Relaxed structures from a DFT study of interstitial O at the (011) twin boundary in C54 TiSi2

They can include metastable forms and reference structures, such as a clean host or a free molecule. Learned potentials proposed many of the starting structures, and made any amorphous part.

A periodic cell (OSi128Ti64), relaxed in r2SCAN with the first 40 atoms held:
193
Lattice="9.5577 5.9227 0 -9.5577 5.9227 0 0 0 23.9105" pbc="T T T"
Ti -0.637 1.711 0
Ti -4.143 4.672 0
Ti 0.637 4.673 0
Ti 5.416 4.672 0
Ti -5.416 7.634 0
Ti -0.637 7.634 0
Ti 4.142 7.634 0
Ti 0.637 10.595 0
Si -3 2.649 1.154
Si 1.779 2.649 1.154
Si -6.558 5.611 1.154
Si -1.779 5.611 1.154
Si 3 5.611 1.154
Si 7.779 5.611 1.154
Si -3 8.572 1.154
Si 1.779 8.572 1.154
Si 0.604 0.649 1.992
Si -5.383 3.61 1.992
Si -0.604 3.61 1.992
Si 4.175 3.611 1.992
Si -4.175 6.572 1.992
Si 0.604 6.572 1.992
Si 5.383 6.572 1.992
Si -0.604 9.533 1.992
Si 0.604 0.649 21.918
Si -5.383 3.61 21.918
Si -0.604 3.61 21.918
Si 4.175 3.611 21.918
Si -4.175 6.572 21.918
Si 0.604 6.572 21.918
Si 5.383 6.572 21.918
Si -0.604 9.533 21.918
Si -3 2.649 22.756
Si 1.779 2.649 22.756
Si -6.558 5.611 22.756
Si -1.779 5.611 22.756
Si 3 5.611 22.756
Si 7.779 5.611 22.756
Si -3 8.572 22.756
Si 1.779 8.572 22.756
Ti -1.778 1.573 3.025
Ti -3.001 4.535 3.024
Ti 1.778 4.534 3.023
Ti 6.556 4.533 3.023
Ti -6.557 7.497 3.023
Ti -1.779 7.496 3.024
Ti 3.001 7.497 3.024
Ti 1.777 10.455 3.021
Si 0.59 2.505 3.974
Si -5.37 5.467 3.972
Si -0.59 5.465 3.973
Si 4.188 5.466 3.972
Si -4.191 8.427 3.975
Si 0.589 8.428 3.973
Si 5.37 8.427 3.971
Si -0.591 11.386 3.97
Si -1.787 3.517 5.016
Si 2.991 3.517 5.015
Si -7.772 6.473 5.011
Si -2.993 6.477 5.015
Si 1.785 6.481 5.012
Si 6.565 6.478 5.015
Si -1.788 9.439 5.014
Si 2.99 9.439 5.01
Ti -0.602 1.467 5.962
Ti -4.184 4.438 5.968
Ti 0.596 4.443 5.972
Ti 5.376 4.438 5.97
Ti -5.378 7.397 5.974
Ti -0.6 7.4 5.968
Ti 4.182 7.403 5.964
Ti 0.591 10.36 5.968
Si -2.992 2.399 6.921
Si 1.774 2.389 6.904
Si -6.573 5.35 6.915
Si -1.792 5.359 6.922
Si 2.994 5.371 6.914
Si 7.765 5.352 6.926
Si -2.985 8.314 6.917
Si 1.784 8.323 6.915
Si 4.184 3.404 7.938
Si 5.376 6.373 7.948
Si 0.578 0.446 7.972
Si -5.368 3.413 7.963
Si -0.607 3.409 7.951
Si -4.185 6.37 7.968
Si 0.586 6.386 7.967
Si -0.595 9.329 7.969
Ti -1.779 1.378 8.916
Ti -3.001 4.338 8.92
Ti 1.77 4.349 8.863
Ti 6.552 4.339 8.923
Ti -6.564 7.272 8.881
Ti -1.778 7.294 8.924
Ti 2.992 7.32 8.912
Ti 1.776 10.258 8.917
Si 0.586 2.287 9.89
Si -0.592 5.249 9.951
Si -5.384 5.257 9.957
Si 4.215 5.373 9.957
Si -4.121 8.174 9.95
Si 0.605 8.216 9.957
Si 5.379 8.228 9.952
Si -0.606 11.178 9.955
Si 3.274 3.304 10.509
Si -1.78 3.259 10.798
Si -7.786 6.203 10.791
Si -2.981 6.197 10.804
Si 1.785 6.203 10.796
Si 6.582 6.238 10.804
Si -1.775 9.182 10.8
Si 2.992 9.188 10.803
Ti -0.632 1.238 11.956
O 2.441 3.027 11.956
Ti 0.657 4.14 11.955
Ti -4.155 4.192 11.955
Ti 5.436 4.221 11.955
Ti -5.47 7.164 11.956
Ti -0.627 7.159 11.957
Ti 4.146 7.166 11.957
Ti 0.628 10.111 11.955
Si -1.778 3.26 13.114
Si -7.785 6.202 13.119
Si -2.981 6.195 13.107
Si 1.785 6.201 13.116
Si 6.581 6.237 13.108
Si -1.775 9.183 13.111
Si 2.993 9.189 13.108
Si 3.273 3.305 13.403
Si 0.587 2.286 14.022
Si -5.384 5.258 13.954
Si -0.592 5.251 13.959
Si 4.215 5.374 13.954
Si -4.121 8.174 13.96
Si 0.606 8.217 13.953
Si 5.38 8.229 13.958
Si -0.607 11.179 13.955
Ti -1.779 1.38 14.992
Ti -3.002 4.338 14.991
Ti 1.769 4.349 15.049
Ti 6.551 4.338 14.989
Ti -6.564 7.273 15.029
Ti -1.779 7.295 14.985
Ti 2.992 7.321 14.997
Ti 1.776 10.258 14.994
Si 0.578 0.446 15.939
Si -5.368 3.412 15.947
Si -4.186 6.37 15.943
Si 0.585 6.385 15.945
Si -0.594 9.328 15.941
Si -0.607 3.409 15.96
Si 4.183 3.404 15.973
Si 5.377 6.372 15.964
Si -2.992 2.399 16.988
Si 1.774 2.389 17.006
Si -6.572 5.35 16.996
Si -1.792 5.359 16.989
Si 2.994 5.37 16.998
Si 7.766 5.352 16.985
Si -2.985 8.315 16.993
Si 1.785 8.325 16.995
Ti -0.601 1.467 17.95
Ti -4.184 4.439 17.941
Ti 0.596 4.445 17.937
Ti 5.377 4.44 17.94
Ti -5.378 7.396 17.938
Ti -0.6 7.399 17.945
Ti 4.183 7.402 17.948
Ti 0.592 10.362 17.941
Si -1.787 3.517 18.895
Si 2.991 3.517 18.895
Si -7.772 6.474 18.898
Si -2.993 6.478 18.895
Si 1.785 6.483 18.897
Si 6.566 6.48 18.894
Si -1.787 9.439 18.898
Si 2.99 9.437 18.902
Si 0.59 2.507 19.936
Si -5.371 5.466 19.937
Si -0.59 5.466 19.936
Si 4.189 5.467 19.937
Si -4.191 8.429 19.934
Si 0.589 8.428 19.939
Si 5.37 8.428 19.939
Si -0.59 11.387 19.939
Ti -1.778 1.574 20.884
Ti -3.001 4.534 20.887
Ti 1.779 4.533 20.889
Ti 6.556 4.533 20.888
Ti -6.557 7.497 20.886
Ti -1.778 7.496 20.885
Ti 3.001 7.497 20.886
Ti 1.777 10.455 20.89

A periodic cell (OSi128Ti64), relaxed in r2SCAN with the first 40 atoms held:
193
Lattice="9.5577 5.9227 0 -9.5577 5.9227 0 0 0 23.9105" pbc="T T T"
Ti -0.637 1.711 0
Ti -4.143 4.672 0
Ti 0.637 4.673 0
Ti 5.416 4.672 0
Ti -5.416 7.634 0
Ti -0.637 7.634 0
Ti 4.142 7.634 0
Ti 0.637 10.595 0
Si -3 2.649 1.154
Si 1.779 2.649 1.154
Si -6.558 5.611 1.154
Si -1.779 5.611 1.154
Si 3 5.611 1.154
Si 7.779 5.611 1.154
Si -3 8.572 1.154
Si 1.779 8.572 1.154
Si 0.604 0.649 1.992
Si -5.383 3.61 1.992
Si -0.604 3.61 1.992
Si 4.175 3.611 1.992
Si -4.175 6.572 1.992
Si 0.604 6.572 1.992
Si 5.383 6.572 1.992
Si -0.604 9.533 1.992
Si 0.604 0.649 21.918
Si -5.383 3.61 21.918
Si -0.604 3.61 21.918
Si 4.175 3.611 21.918
Si -4.175 6.572 21.918
Si 0.604 6.572 21.918
Si 5.383 6.572 21.918
Si -0.604 9.533 21.918
Si -3 2.649 22.756
Si 1.779 2.649 22.756
Si -6.558 5.611 22.756
Si -1.779 5.611 22.756
Si 3 5.611 22.756
Si 7.779 5.611 22.756
Si -3 8.572 22.756
Si 1.779 8.572 22.756
Ti -1.782 1.574 3.027
Ti -3.004 4.533 3.024
Ti 1.774 4.534 3.023
Ti 6.553 4.534 3.023
Ti -6.56 7.497 3.026
Ti -1.781 7.496 3.025
Ti 2.997 7.498 3.026
Ti 1.774 10.456 3.023
Si 0.584 2.506 3.976
Si -5.375 5.463 3.97
Si -0.595 5.467 3.973
Si 4.183 5.465 3.971
Si -4.192 8.428 3.974
Si 0.583 8.43 3.976
Si 5.364 8.427 3.974
Si -0.595 11.388 3.972
Si -1.794 3.517 5.017
Si 2.984 3.519 5.015
Si -7.78 6.476 5.014
Si -2.999 6.476 5.011
Si 1.776 6.48 5.011
Si 6.558 6.476 5.015
Si -1.795 9.443 5.017
Si 2.983 9.438 5.015
Ti -0.609 1.473 5.968
Ti -4.193 4.439 5.969
Ti 0.588 4.44 5.971
Ti 5.364 4.44 5.97
Ti -5.386 7.395 5.96
Ti -0.609 7.4 5.969
Ti 4.173 7.396 5.966
Ti 0.584 10.36 5.971
Si -3.004 2.396 6.919
Si 1.776 2.394 6.916
Si -6.582 5.354 6.918
Si -1.799 5.363 6.924
Si 2.971 5.37 6.918
Si 7.754 5.356 6.929
Si -3.003 8.32 6.919
Si 1.775 8.32 6.919
Si 4.145 3.42 7.945
Si 0.58 0.446 7.962
Si -5.386 3.402 7.956
Si -0.609 3.409 7.956
Si -4.205 6.354 7.952
Si 0.573 6.379 7.968
Si 5.357 6.369 7.964
Si -0.602 9.334 7.967
Ti -1.793 1.381 8.912
Ti -3.016 4.328 8.908
Ti 1.761 4.348 8.909
Ti 6.538 4.335 8.934
Ti -6.584 7.294 8.912
Ti -1.799 7.311 8.935
Ti 2.983 7.303 8.914
Ti 1.766 10.261 8.919
Si -4.223 8.172 9.78
Si 0.572 2.319 9.938
Si -5.406 5.229 9.916
Si -0.618 5.261 9.939
Si 4.162 5.276 9.937
Si 0.593 8.228 9.95
Si 5.36 8.221 9.948
Si -0.611 11.197 9.951
Si -1.797 3.261 10.784
Si 2.971 3.301 10.785
Si -7.848 6.238 10.778
Si -3.01 6.177 10.774
Si 1.759 6.229 10.792
Si 6.555 6.247 10.797
Si -1.735 9.218 10.808
Si 2.981 9.178 10.799
Ti -4.161 4.203 11.933
Ti 0.612 4.201 11.938
Ti 5.405 4.172 11.916
Ti -5.472 7.14 11.872
Ti -0.64 1.25 11.952
Ti -0.636 7.171 11.952
Ti 4.135 7.158 11.95
Ti 0.637 10.13 11.953
O -4.11 8.239 12.622
Si -1.793 3.275 13.098
Si 2.837 3.267 13.084
Si -2.703 5.962 13.089
Si -7.788 6.228 13.105
Si 1.777 6.224 13.101
Si 6.549 6.221 13.102
Si -1.675 9.249 13.144
Si 3.006 9.192 13.108
Si 4.169 5.228 13.934
Si -5.347 5.266 13.944
Si 5.372 8.215 13.941
Si 0.592 2.3 13.958
Si -0.534 5.225 14.004
Si 0.619 8.229 13.955
Si -0.568 11.225 13.965
Si -4.091 8.117 14.298
Ti -1.787 1.384 14.981
Ti -2.991 4.281 15.029
Ti 1.767 4.352 15.015
Ti 6.592 4.379 15.031
Ti -6.545 7.31 14.981
Ti -1.778 7.296 14.973
Ti 3 7.293 14.978
Ti 1.796 10.267 14.989
Si 4.166 3.472 15.928
Si 5.356 6.379 15.944
Si -0.58 9.34 15.939
Si 0.61 0.449 15.952
Si -5.37 3.392 15.954
Si -0.588 3.399 15.957
Si -4.18 6.293 15.957
Si 0.596 6.388 15.957
Si -2.985 2.377 17
Si 1.798 2.396 16.99
Si -1.781 5.349 16.998
Si -6.558 5.354 16.985
Si 2.981 5.376 17.007
Si 7.782 5.371 16.997
Si -2.979 8.321 17
Si 1.797 8.326 16.983
Ti -0.583 1.472 17.947
Ti -4.175 4.422 17.949
Ti 0.604 4.44 17.94
Ti 5.379 4.448 17.94
Ti -5.363 7.401 17.927
Ti -0.598 7.4 17.945
Ti 4.186 7.401 17.948
Ti 0.606 10.365 17.938
Si -1.78 3.51 18.899
Si 3 3.516 18.893
Si -7.757 6.482 18.892
Si -2.99 6.477 18.89
Si 1.782 6.486 18.9
Si 6.573 6.478 18.903
Si -1.777 9.446 18.897
Si 2.996 9.438 18.898
Si 0.596 2.506 19.939
Si -5.364 5.469 19.934
Si -0.586 5.466 19.937
Si 4.192 5.468 19.936
Si -4.187 8.428 19.933
Si 0.589 8.434 19.936
Si 5.375 8.424 19.942
Si -0.581 11.391 19.938
Ti -1.773 1.574 20.887
Ti -2.998 4.533 20.887
Ti 1.782 4.533 20.886
Ti 6.559 4.533 20.888
Ti -6.553 7.497 20.887
Ti -1.776 7.497 20.884
Ti 3.003 7.498 20.886
Ti 1.782 10.457 20.886

A periodic cell (OSi128Ti64), relaxed in r2SCAN with the first 40 atoms held:
193
Lattice="9.5577 5.9227 0 -9.5577 5.9227 0 0 0 23.9105" pbc="T T T"
Ti -0.637 1.711 0
Ti -4.143 4.672 0
Ti 0.637 4.673 0
Ti 5.416 4.672 0
Ti -5.416 7.634 0
Ti -0.637 7.634 0
Ti 4.142 7.634 0
Ti 0.637 10.595 0
Si -3 2.649 1.154
Si 1.779 2.649 1.154
Si -6.558 5.611 1.154
Si -1.779 5.611 1.154
Si 3 5.611 1.154
Si 7.779 5.611 1.154
Si -3 8.572 1.154
Si 1.779 8.572 1.154
Si 0.604 0.649 1.992
Si -5.383 3.61 1.992
Si -0.604 3.61 1.992
Si 4.175 3.611 1.992
Si -4.175 6.572 1.992
Si 0.604 6.572 1.992
Si 5.383 6.572 1.992
Si -0.604 9.533 1.992
Si 0.604 0.649 21.918
Si -5.383 3.61 21.918
Si -0.604 3.61 21.918
Si 4.175 3.611 21.918
Si -4.175 6.572 21.918
Si 0.604 6.572 21.918
Si 5.383 6.572 21.918
Si -0.604 9.533 21.918
Si -3 2.649 22.756
Si 1.779 2.649 22.756
Si -6.558 5.611 22.756
Si -1.779 5.611 22.756
Si 3 5.611 22.756
Si 7.779 5.611 22.756
Si -3 8.572 22.756
Si 1.779 8.572 22.756
Ti -1.777 1.569 3.024
Ti -3 4.529 3.024
Ti 1.778 4.529 3.023
Ti 6.557 4.529 3.024
Ti -6.556 7.492 3.023
Ti -1.777 7.492 3.025
Ti 3.002 7.492 3.024
Ti 1.779 10.451 3.024
Si 0.592 2.497 3.973
Si -5.367 5.46 3.973
Si -0.589 5.457 3.972
Si 4.189 5.459 3.972
Si -4.189 8.42 3.974
Si 0.591 8.418 3.973
Si 5.369 8.42 3.974
Si -0.591 11.379 3.972
Si -1.787 3.509 5.016
Si 2.993 3.51 5.015
Si -7.769 6.467 5.012
Si -2.992 6.469 5.014
Si 1.788 6.465 5.013
Si 6.566 6.47 5.015
Si -1.787 9.426 5.014
Si 2.994 9.427 5.015
Ti -0.597 1.461 5.963
Ti -4.18 4.426 5.97
Ti 0.596 4.426 5.97
Ti 5.375 4.427 5.969
Ti -5.375 7.388 5.969
Ti -0.595 7.381 5.967
Ti 4.182 7.384 5.967
Ti 0.597 10.345 5.966
Si -2.99 2.381 6.92
Si 1.788 2.382 6.915
Si -6.561 5.345 6.916
Si -1.792 5.346 6.921
Si 2.988 5.346 6.924
Si 7.768 5.339 6.914
Si -2.991 8.305 6.921
Si 1.789 8.295 6.915
Si 0.59 0.41 7.945
Si -5.367 3.39 7.959
Si -0.606 3.4 7.957
Si 4.191 3.403 7.963
Si 0.59 6.348 7.969
Si -4.185 6.356 7.963
Si 5.366 6.355 7.963
Si -0.599 9.304 7.955
Ti -1.789 1.354 8.915
Ti -2.993 4.326 8.922
Ti 1.779 4.314 8.92
Ti 6.556 4.322 8.911
Ti -6.552 7.297 8.914
Ti -1.776 7.276 8.918
Ti 2.992 7.285 8.922
Ti 1.776 10.213 8.883
Si 0.589 2.232 9.819
Si -5.367 5.247 9.937
Si -4.167 8.214 9.942
Si 5.366 8.228 9.944
Si -0.619 11.131 9.91
Si -0.587 5.233 9.972
Si 4.171 5.252 9.95
Si 0.597 8.194 9.955
Si -7.756 6.106 10.686
Si -1.779 3.25 10.804
Si 3.036 3.271 10.807
Si -2.992 6.215 10.798
Si 1.773 6.197 10.807
Si 6.489 6.219 10.769
Si -1.789 9.159 10.791
Si 2.993 9.183 10.786
Ti -0.703 1.162 11.856
Ti -4.137 4.193 11.948
Ti -5.384 7.164 11.94
Ti 0.623 10.109 11.93
Ti 0.671 4.069 11.977
Ti 5.417 4.193 11.952
Ti -0.629 7.147 11.957
Ti 4.138 7.17 11.951
O 0.903 1.814 12.747
Si -7.612 6.18 12.997
Si -1.789 3.269 13.123
Si 3.1 3.328 13.139
Si -2.986 6.228 13.103
Si 1.762 6.212 13.107
Si 6.542 6.24 13.095
Si -1.792 9.17 13.098
Si 2.992 9.204 13.095
Si 0.602 8.227 13.946
Si 5.379 8.235 13.948
Si -0.629 11.161 13.929
Si -0.591 5.24 13.954
Si -5.341 5.261 13.968
Si 4.208 5.306 13.952
Si -4.159 8.223 13.959
Si 0.495 2.374 14.306
Ti -1.787 1.398 14.999
Ti 6.566 4.348 14.981
Ti -3.011 4.359 14.996
Ti 1.796 4.372 15.018
Ti -6.539 7.312 15.007
Ti -1.774 7.308 14.984
Ti 2.993 7.313 14.977
Ti 1.769 10.306 14.954
Si 0.58 0.469 15.908
Si -5.379 3.42 15.937
Si 4.197 3.43 15.941
Si -4.187 6.396 15.943
Si 0.585 6.389 15.946
Si 5.371 6.374 15.949
Si -0.592 9.345 15.931
Si -0.712 3.494 16.055
Si -3.01 2.406 16.998
Si 1.786 2.417 17.009
Si -6.573 5.367 16.978
Si -1.832 5.423 17.003
Si 2.994 5.375 16.996
Si 7.771 5.364 16.981
Si -2.983 8.336 16.982
Si 1.786 8.337 16.976
Ti -0.598 1.485 17.939
Ti -4.192 4.453 17.938
Ti 5.38 4.451 17.939
Ti -5.382 7.411 17.932
Ti -0.594 7.415 17.946
Ti 4.183 7.409 17.939
Ti 0.594 10.373 17.932
Ti 0.598 4.465 17.959
Si -1.793 3.524 18.899
Si 3 3.53 18.9
Si -7.77 6.483 18.892
Si -3.01 6.492 18.91
Si 1.79 6.5 18.894
Si 6.569 6.486 18.892
Si -1.786 9.447 18.898
Si 2.988 9.448 18.892
Si 0.591 2.514 19.935
Si -5.374 5.471 19.935
Si -0.595 5.48 19.938
Si 4.192 5.477 19.935
Si -4.196 8.442 19.932
Si 0.591 8.437 19.94
Si 5.366 8.435 19.936
Si -0.587 11.399 19.933
Ti -1.777 1.578 20.883
Ti -3.004 4.537 20.89
Ti 1.778 4.541 20.885
Ti 6.557 4.537 20.886
Ti -6.558 7.5 20.886
Ti -1.779 7.504 20.884
Ti 3.002 7.503 20.885
Ti 1.778 10.46 20.887

A periodic cell (OSi128Ti64), relaxed in r2SCAN with the first 40 atoms held:
193
Lattice="9.5577 5.9227 0 -9.5577 5.9227 0 0 0 23.9105" pbc="T T T"
Ti -0.637 1.711 0
Ti -4.143 4.672 0
Ti 0.637 4.673 0
Ti 5.416 4.672 0
Ti -5.416 7.634 0
Ti -0.637 7.634 0
Ti 4.142 7.634 0
Ti 0.637 10.595 0
Si -3 2.649 1.154
Si 1.779 2.649 1.154
Si -6.558 5.611 1.154
Si -1.779 5.611 1.154
Si 3 5.611 1.154
Si 7.779 5.611 1.154
Si -3 8.572 1.154
Si 1.779 8.572 1.154
Si 0.604 0.649 1.992
Si -5.383 3.61 1.992
Si -0.604 3.61 1.992
Si 4.175 3.611 1.992
Si -4.175 6.572 1.992
Si 0.604 6.572 1.992
Si 5.383 6.572 1.992
Si -0.604 9.533 1.992
Si 0.604 0.649 21.918
Si -5.383 3.61 21.918
Si -0.604 3.61 21.918
Si 4.175 3.611 21.918
Si -4.175 6.572 21.918
Si 0.604 6.572 21.918
Si 5.383 6.572 21.918
Si -0.604 9.533 21.918
Si -3 2.649 22.756
Si 1.779 2.649 22.756
Si -6.558 5.611 22.756
Si -1.779 5.611 22.756
Si 3 5.611 22.756
Si 7.779 5.611 22.756
Si -3 8.572 22.756
Si 1.779 8.572 22.756
Ti -1.777 1.572 3.023
Ti -3.001 4.533 3.026
Ti 1.777 4.529 3.021
Ti 6.558 4.533 3.024
Ti -6.558 7.495 3.026
Ti -1.78 7.494 3.028
Ti 3.001 7.493 3.022
Ti 1.777 10.454 3.023
Si 0.59 2.499 3.976
Si -5.371 5.465 3.974
Si -0.592 5.457 3.972
Si 4.188 5.457 3.965
Si -4.193 8.425 3.974
Si 0.59 8.424 3.975
Si 5.37 8.426 3.97
Si -0.588 11.385 3.975
Si -1.788 3.513 5.017
Si 2.986 3.515 5.02
Si -7.769 6.476 5.019
Si -2.995 6.479 5.022
Si 1.779 6.462 5.003
Si 6.568 6.476 5.013
Si -1.79 9.439 5.017
Si 2.992 9.427 5.006
Ti -0.594 1.473 5.975
Ti -4.184 4.44 5.969
Ti 0.591 4.427 5.977
Ti 5.373 4.438 5.965
Ti -5.379 7.398 5.978
Ti -0.606 7.387 5.963
Ti 4.182 7.379 5.952
Ti 0.598 10.357 5.976
Si -2.985 2.394 6.922
Si 1.779 2.378 6.93
Si -1.795 5.347 6.932
Si -6.561 5.352 6.929
Si 2.984 5.356 6.917
Si 7.765 5.354 6.913
Si -2.992 8.318 6.924
Si 1.775 8.285 6.895
Si 4.176 9.244 7.871
Si -0.612 9.311 7.95
Si 0.585 0.426 7.976
Si -0.591 3.407 7.972
Si 4.184 3.428 7.962
Si -4.194 6.404 8.004
Si 0.576 6.361 7.957
Si 5.374 6.373 7.956
Ti -1.776 1.377 8.927
Ti -3.023 4.345 8.943
Ti 1.777 4.348 8.914
Ti 6.559 4.35 8.918
Ti -6.535 7.322 8.936
Ti -1.784 7.289 8.924
Ti 2.987 7.282 8.911
Ti 1.739 10.171 8.854
Si -5.421 4.959 9.764
Si -4.153 8.277 9.938
Si -0.67 11.126 9.931
Si 0.627 2.33 9.984
Si -0.604 5.26 9.96
Si 4.199 5.285 9.951
Si 0.566 8.185 9.957
Si 5.376 8.199 9.963
Si -8.014 6.105 10.705
O -6.239 6.224 10.699
Si -1.783 3.268 10.811
Si 3.007 3.372 10.827
Si -3.03 6.25 10.814
Si 1.782 6.22 10.809
Si 6.563 6.232 10.813
Si 2.898 9.104 10.814
Si -1.811 9.165 10.817
Ti -0.622 1.251 11.96
Ti -4.116 4.156 11.962
Ti 0.626 4.21 11.967
Ti 5.413 4.221 11.984
Ti -0.65 7.146 11.966
Ti 4.147 7.157 11.969
Ti -5.34 7.329 12.037
Ti 0.614 10.088 11.967
Si -1.783 3.272 13.115
Si 2.994 3.326 13.131
Si -3.01 6.239 13.119
Si 1.779 6.228 13.122
Si 6.562 6.238 13.122
Si -1.781 9.19 13.124
Si 3.004 9.209 13.105
Si -7.907 6.205 13.17
Si 0.582 2.332 13.966
Si -5.384 5.267 13.956
Si -0.61 5.268 13.964
Si 4.183 5.29 13.982
Si 0.597 8.219 13.962
Si 5.379 8.226 13.966
Si -4.137 8.268 14.027
Si -0.614 11.184 13.974
Ti -1.785 1.386 15
Ti -3.004 4.347 14.991
Ti 1.772 4.353 15.004
Ti 6.564 4.365 15.009
Ti -6.558 7.314 14.956
Ti -1.777 7.304 15.002
Ti 2.995 7.319 14.991
Ti 1.774 10.251 15.004
Si 0.588 0.449 15.943
Si -5.369 3.414 15.948
Si -4.191 6.37 15.948
Si 0.586 6.377 15.95
Si -0.593 9.332 15.95
Si -0.6 3.412 15.951
Si 4.181 3.424 15.953
Si 5.364 6.381 15.959
Si -2.996 2.405 16.991
Si 1.789 2.397 16.98
Si -6.567 5.365 16.983
Si -1.791 5.362 16.991
Si 2.988 5.369 16.992
Si 7.771 5.365 17.001
Si -2.992 8.328 16.993
Si 1.784 8.322 16.992
Ti -0.595 1.479 17.943
Ti -4.185 4.446 17.939
Ti 0.596 4.442 17.936
Ti 5.374 4.447 17.942
Ti -5.375 7.402 17.94
Ti -0.599 7.4 17.945
Ti 4.18 7.404 17.948
Ti 0.597 10.369 17.937
Si -1.787 3.52 18.896
Si 2.991 3.52 18.893
Si -7.769 6.485 18.892
Si -2.992 6.482 18.895
Si 1.783 6.483 18.897
Si 6.565 6.485 18.896
Si -1.787 9.443 18.897
Si 2.991 9.446 18.894
Si 0.591 2.508 19.936
Si -5.368 5.471 19.935
Si -0.59 5.468 19.936
Si 4.188 5.469 19.938
Si -4.189 8.432 19.936
Si 0.59 8.432 19.936
Si 5.369 8.434 19.937
Si -0.59 11.393 19.935
Ti -1.777 1.576 20.886
Ti -3 4.535 20.888
Ti 1.778 4.534 20.888
Ti 6.557 4.535 20.888
Ti -6.557 7.499 20.884
Ti -1.778 7.498 20.886
Ti 3.001 7.499 20.885
Ti 1.778 10.458 20.887
